Relaxed structures from a DFT study of Co at the (11-24)[1-100] symmetric tilt grain boundary in hcp Ru

They can include metastable forms and reference structures, such as a clean host or a free molecule. Learned potentials proposed many of the starting structures, and made any amorphous part.

A slab (CoRu119, net moment 10.6 μB), relaxed in r2SCAN with the first 20 atoms held:
120
Lattice="4.6836 -6.8859 0 4.6836 6.8859 0 0 0 37.31" pbc="T T F"
Ru 4.282 -0.715 16.455
Ru 2.748 2.728 16.455
Ru 7.431 2.728 16.455
Ru 4.282 6.171 16.455
Ru 5.079 -5.176 17.073
Ru 1.951 -1.733 17.073
Ru 6.635 -1.733 17.073
Ru 5.079 1.71 17.073
Ru 4.288 -2.728 18.237
Ru 2.741 0.715 18.237
Ru 7.425 0.715 18.237
Ru 4.289 4.158 18.237
Ru 5.077 -5.18 19.399
Ru 1.953 -1.737 19.399
Ru 6.638 -1.737 19.399
Ru 5.076 1.706 19.399
Ru 4.279 -0.718 20.015
Ru 2.751 2.725 20.015
Ru 7.434 2.725 20.015
Ru 4.279 6.168 20.015
Ru 4.287 -1.722 6.493
Ru 2.743 1.72 6.493
Ru 7.427 1.72 6.493
Ru 4.287 5.164 6.493
Ru 5.06 -6.205 7.265
Ru 1.97 -2.763 7.265
Ru 6.654 -2.763 7.265
Ru 5.059 0.68 7.265
Ru 4.314 -3.807 7.982
Ru 2.715 -0.365 7.981
Ru 7.399 -0.365 7.981
Ru 4.314 3.079 7.982
Ru 5.087 -1.439 8.863
Ru 1.944 2.005 8.863
Ru 6.628 2.005 8.863
Ru 5.087 5.447 8.863
Ru 4.294 -5.95 9.701
Ru 2.736 -2.507 9.7
Ru 7.42 -2.507 9.7
Ru 4.294 0.936 9.701
Ru 5.073 -3.573 10.541
Ru 1.957 -0.13 10.541
Ru 6.641 -0.13 10.541
Ru 5.073 3.312 10.541
Ru 4.295 -1.191 11.364
Ru 2.735 2.251 11.364
Ru 7.418 2.251 11.364
Ru 4.295 5.695 11.364
Ru 5.087 -5.691 12.214
Ru 1.944 -2.248 12.215
Ru 6.628 -2.248 12.215
Ru 5.086 1.195 12.214
Ru 4.302 -3.312 13.053
Ru 2.728 0.132 13.053
Ru 7.412 0.132 13.052
Ru 4.302 3.574 13.053
Ru 5.075 -0.923 13.898
Ru 1.955 2.52 13.898
Ru 6.639 2.52 13.898
Ru 5.075 5.963 13.898
Ru 4.259 -5.429 14.676
Ru 2.771 -1.987 14.676
Ru 7.454 -1.987 14.677
Ru 4.259 1.456 14.676
Ru 5.048 -3.056 15.612
Ru 1.982 0.387 15.612
Ru 6.666 0.386 15.612
Ru 5.048 3.83 15.612
Ru 5.046 -3.055 20.855
Ru 1.984 0.389 20.855
Ru 6.667 0.39 20.853
Ru 5.047 3.832 20.857
Ru 4.258 -5.435 21.793
Ru 2.772 -1.993 21.796
Ru 7.456 -1.991 21.795
Ru 4.26 1.449 21.797
Ru 5.076 -0.931 22.575
Ru 1.956 2.512 22.576
Ru 6.64 2.513 22.577
Ru 5.075 5.955 22.576
Ru 4.304 -3.315 23.425
Ru 2.727 0.127 23.424
Ru 7.412 0.122 23.431
Ru 4.303 3.565 23.432
Ru 5.083 -5.681 24.244
Ru 1.948 -2.241 24.245
Ru 6.63 -2.241 24.244
Ru 5.085 1.201 24.245
Ru 4.297 -1.202 25.113
Ru 2.736 2.249 25.106
Ru 7.42 2.247 25.109
Ru 4.297 5.69 25.111
Ru 5.078 -3.582 25.938
Ru 1.953 -0.134 25.935
Ru 6.641 -0.134 25.941
Ru 5.079 3.308 25.938
Ru 4.299 -5.957 26.773
Ru 2.729 -2.506 26.779
Ru 7.416 -2.516 26.773
Ru 4.299 0.93 26.769
Ru 5.084 -1.444 27.601
Ru 1.958 2.009 27.601
Ru 6.633 2.007 27.606
Ru 5.084 5.446 27.607
Ru 4.298 -3.832 28.449
Ru 2.756 -0.401 28.425
Ru 4.275 3.06 28.449
Ru 7.427 -0.375 28.459
Ru 5.052 -6.196 29.322
Ru 1.974 -2.746 29.34
Ru 6.659 -2.748 29.298
Ru 5.042 0.693 29.309
Ru 4.323 -1.695 30.033
Ru 7.402 1.746 30.046
Ru 4.307 5.179 30.041
Co 2.729 1.763 30.075
Ru 5.14 -4.125 30.801
Ru 1.981 -0.601 30.792
Ru 6.633 -0.649 30.825
Ru 5.066 2.757 30.807

A slab (CoRu119, net moment 7.8 μB), relaxed in r2SCAN with the first 20 atoms held:
120
Lattice="4.6836 -6.8859 0 4.6836 6.8859 0 0 0 37.31" pbc="T T F"
Ru 4.282 -0.715 16.455
Ru 2.748 2.728 16.455
Ru 7.431 2.728 16.455
Ru 4.282 6.171 16.455
Ru 5.079 -5.176 17.073
Ru 1.951 -1.733 17.073
Ru 6.635 -1.733 17.073
Ru 5.079 1.71 17.073
Ru 4.288 -2.728 18.237
Ru 2.741 0.715 18.237
Ru 7.425 0.715 18.237
Ru 4.289 4.158 18.237
Ru 5.077 -5.18 19.399
Ru 1.953 -1.737 19.399
Ru 6.638 -1.737 19.399
Ru 5.076 1.706 19.399
Ru 4.279 -0.718 20.015
Ru 2.751 2.725 20.015
Ru 7.434 2.725 20.015
Ru 4.279 6.168 20.015
Ru 4.29 -1.718 6.497
Ru 7.389 1.606 6.529
Ru 2.747 1.696 6.508
Ru 4.224 5.237 6.528
Ru 5.034 -6.206 7.258
Ru 1.964 -2.783 7.264
Ru 6.675 -2.743 7.261
Ru 5.094 0.673 7.251
Ru 4.301 -3.811 7.984
Ru 2.705 -0.378 7.996
Co 7.396 -0.389 8.045
Ru 4.323 3.068 7.996
Ru 5.089 -1.445 8.85
Ru 1.943 2.002 8.861
Ru 6.64 2.009 8.889
Ru 5.088 5.44 8.87
Ru 4.287 -5.951 9.709
Ru 2.733 -2.505 9.69
Ru 7.425 -2.503 9.7
Ru 4.298 0.931 9.701
Ru 5.071 -3.573 10.541
Ru 1.961 -0.13 10.541
Ru 6.644 -0.123 10.544
Ru 5.07 3.313 10.543
Ru 4.294 -1.194 11.359
Ru 7.421 2.246 11.369
Ru 2.733 2.258 11.357
Ru 4.296 5.697 11.369
Ru 5.088 -5.693 12.212
Ru 1.946 -2.249 12.215
Ru 6.626 -2.248 12.215
Ru 5.082 1.195 12.219
Ru 4.302 -3.314 13.05
Ru 2.73 0.13 13.054
Ru 7.409 0.129 13.053
Ru 4.303 3.571 13.05
Ru 5.074 -0.923 13.897
Ru 1.956 2.52 13.896
Ru 6.638 2.518 13.897
Ru 5.076 5.962 13.898
Ru 4.26 -5.432 14.673
Ru 2.77 -1.99 14.675
Ru 7.455 -1.987 14.676
Ru 4.258 1.457 14.678
Ru 5.049 -3.056 15.613
Ru 1.983 0.388 15.614
Ru 6.666 0.386 15.611
Ru 5.047 3.831 15.614
Ru 5.046 -3.054 20.855
Ru 1.984 0.389 20.855
Ru 6.667 0.389 20.855
Ru 5.046 3.832 20.855
Ru 4.259 -5.436 21.796
Ru 2.771 -1.994 21.796
Ru 7.455 -1.994 21.796
Ru 4.259 1.449 21.796
Ru 5.075 -0.932 22.577
Ru 1.956 2.511 22.578
Ru 6.64 2.511 22.577
Ru 5.075 5.954 22.577
Ru 4.304 -3.317 23.427
Ru 2.726 0.126 23.427
Ru 7.41 0.126 23.426
Ru 4.304 3.569 23.427
Ru 5.084 -5.683 24.243
Ru 1.947 -2.24 24.243
Ru 6.63 -2.24 24.243
Ru 5.084 1.203 24.243
Ru 4.295 -1.198 25.111
Ru 2.736 2.245 25.111
Ru 7.42 2.245 25.111
Ru 4.295 5.688 25.111
Ru 5.078 -3.579 25.938
Ru 1.953 -0.136 25.939
Ru 6.636 -0.136 25.939
Ru 5.077 3.307 25.938
Ru 4.3 -5.955 26.77
Ru 2.729 -2.512 26.77
Ru 7.413 -2.512 26.77
Ru 4.3 0.931 26.77
Ru 5.08 -1.442 27.604
Ru 1.95 2.002 27.603
Ru 6.634 2.002 27.603
Ru 5.08 5.444 27.604
Ru 4.288 -3.831 28.452
Ru 2.743 -0.389 28.452
Ru 7.426 -0.389 28.452
Ru 4.288 3.055 28.452
Ru 5.058 -6.191 29.32
Ru 1.971 -2.748 29.32
Ru 6.655 -2.748 29.32
Ru 5.058 0.695 29.321
Ru 4.313 -1.701 30.048
Ru 2.717 1.742 30.048
Ru 7.401 1.742 30.048
Ru 4.313 5.185 30.048
Ru 5.083 -4.108 30.817
Ru 1.948 -0.663 30.817
Ru 6.632 -0.663 30.817
Ru 5.083 2.778 30.817

A slab (CoRu119, net moment 4.2 μB), relaxed in r2SCAN with the first 20 atoms held:
120
Lattice="4.6836 -6.8859 0 4.6836 6.8859 0 0 0 37.31" pbc="T T F"
Ru 4.282 -0.715 16.455
Ru 2.748 2.728 16.455
Ru 7.431 2.728 16.455
Ru 4.282 6.171 16.455
Ru 5.079 -5.176 17.073
Ru 1.951 -1.733 17.073
Ru 6.635 -1.733 17.073
Ru 5.079 1.71 17.073
Ru 4.288 -2.728 18.237
Ru 2.741 0.715 18.237
Ru 7.425 0.715 18.237
Ru 4.289 4.158 18.237
Ru 5.077 -5.18 19.399
Ru 1.953 -1.737 19.399
Ru 6.638 -1.737 19.399
Ru 5.076 1.706 19.399
Ru 4.279 -0.718 20.015
Ru 2.751 2.725 20.015
Ru 7.434 2.725 20.015
Ru 4.279 6.168 20.015
Ru 2.746 1.726 6.499
Ru 7.426 1.711 6.503
Ru 4.29 5.169 6.49
Co 4.285 -1.716 6.56
Ru 5.067 -6.204 7.256
Ru 1.953 -2.79 7.266
Ru 6.67 -2.772 7.287
Ru 5.057 0.716 7.254
Ru 4.319 -3.811 7.978
Ru 2.717 -0.36 7.997
Ru 7.397 -0.369 7.988
Ru 4.312 3.084 7.987
Ru 5.09 -1.415 8.875
Ru 1.946 2.007 8.867
Ru 6.627 2.001 8.869
Ru 5.086 5.453 8.86
Ru 4.296 -5.946 9.693
Ru 2.741 -2.507 9.694
Ru 7.423 -2.511 9.706
Ru 4.293 0.932 9.691
Ru 5.072 -3.573 10.533
Ru 1.958 -0.133 10.545
Ru 6.641 -0.133 10.543
Ru 5.074 3.314 10.543
Ru 4.294 -1.19 11.369
Ru 2.735 2.249 11.367
Ru 7.419 2.247 11.361
Ru 4.297 5.698 11.365
Ru 5.086 -5.69 12.215
Ru 1.949 -2.248 12.213
Ru 6.627 -2.249 12.217
Ru 5.085 1.197 12.216
Ru 4.301 3.571 13.049
Ru 4.301 -3.311 13.051
Ru 2.73 0.129 13.051
Ru 7.413 0.131 13.053
Ru 5.075 -0.922 13.9
Ru 1.956 2.522 13.901
Ru 6.639 2.521 13.898
Ru 5.077 5.964 13.898
Ru 4.259 -5.43 14.677
Ru 2.77 -1.987 14.675
Ru 7.455 -1.987 14.678
Ru 4.259 1.458 14.678
Ru 5.048 -3.056 15.612
Ru 1.983 0.387 15.612
Ru 6.666 0.387 15.612
Ru 5.049 3.831 15.614
Ru 5.047 -3.054 20.855
Ru 1.984 0.388 20.855
Ru 6.668 0.389 20.855
Ru 5.046 3.832 20.855
Ru 4.259 -5.437 21.796
Ru 2.771 -1.994 21.796
Ru 7.455 -1.994 21.796
Ru 4.259 1.449 21.796
Ru 5.075 -0.932 22.577
Ru 1.956 2.511 22.578
Ru 6.64 2.511 22.577
Ru 5.075 5.954 22.577
Ru 4.304 -3.317 23.427
Ru 2.727 0.126 23.426
Ru 7.41 0.126 23.426
Ru 4.304 3.569 23.427
Ru 5.084 -5.683 24.243
Ru 1.947 -2.24 24.243
Ru 6.63 -2.24 24.243
Ru 5.084 1.203 24.243
Ru 4.295 -1.198 25.111
Ru 2.736 2.245 25.111
Ru 7.42 2.245 25.111
Ru 4.295 5.688 25.111
Ru 5.077 -3.579 25.938
Ru 1.953 -0.136 25.939
Ru 6.636 -0.136 25.939
Ru 5.077 3.307 25.938
Ru 4.3 -5.955 26.77
Ru 2.729 -2.512 26.77
Ru 7.413 -2.512 26.77
Ru 4.3 0.931 26.77
Ru 5.08 -1.442 27.604
Ru 1.95 2.002 27.603
Ru 6.634 2.002 27.603
Ru 5.08 5.444 27.604
Ru 4.288 -3.831 28.452
Ru 2.743 -0.389 28.452
Ru 7.426 -0.389 28.452
Ru 4.288 3.055 28.452
Ru 5.058 -6.191 29.32
Ru 1.971 -2.748 29.32
Ru 6.655 -2.748 29.32
Ru 5.058 0.695 29.32
Ru 4.313 -1.701 30.048
Ru 2.717 1.742 30.048
Ru 7.401 1.742 30.048
Ru 4.313 5.185 30.048
Ru 5.083 -4.108 30.817
Ru 1.948 -0.663 30.817
Ru 6.632 -0.663 30.817
Ru 5.083 2.778 30.817
